Relaxed structures from a DFT study of Ruddlesden-Popper Sr3Ti2O7; (001) film clamped to the lattice of SrRuO3

They can include metastable forms, forms that only their symmetry keeps from distorting, and reference structures, such as a clean host or a free molecule. Many lattices were held, and may come from another functional. Learned potentials proposed many of the starting structures, and made any amorphous part.

A crystal, started in the Ruddlesden–Popper n = 2 structure (Sr3Ti2O7), relaxed in PBEsol while clamped as a (001) film:
{"group": "I4/mmm", "cell": {"a": 3.9, "c": 20.175}, "sites": [["O", "2a", 0, 0, 0], ["O", "4e", 0, 0, 0.1941], ["O", "8g", 0, 0.5, 0.0962], ["Sr", "2b", 0, 0, 0.5], ["Sr", "4e", 0, 0, 0.316], ["Ti", "4e", 0, 0, 0.0978]]}

A crystal, started in the Ruddlesden–Popper n = 2 structure (Sr3Ti2O7), relaxed in r2SCAN+rVV10 while clamped as a (001) film:
{"group": "I4/mmm", "cell": {"a": 3.91, "c": 20.228}, "sites": [["O", "2a", 0, 0, 0], ["O", "4e", 0, 0, 0.1938], ["O", "8g", 0, 0.5, 0.0961], ["Sr", "2b", 0, 0, 0.5], ["Sr", "4e", 0, 0, 0.3158], ["Ti", "4e", 0, 0, 0.0976]]}

A crystal, started in the Ruddlesden–Popper n = 2 structure (Sr3Ti2O7), relaxed in LDA while clamped as a (001) film:
{"group": "I4/mmm", "cell": {"a": 3.864, "c": 19.982}, "sites": [["O", "2a", 0, 0, 0], ["O", "4e", 0, 0, 0.1944], ["O", "8g", 0, 0.5, 0.0962], ["Sr", "2b", 0, 0, 0.5], ["Sr", "4e", 0, 0, 0.3159], ["Ti", "4e", 0, 0, 0.0978]]}
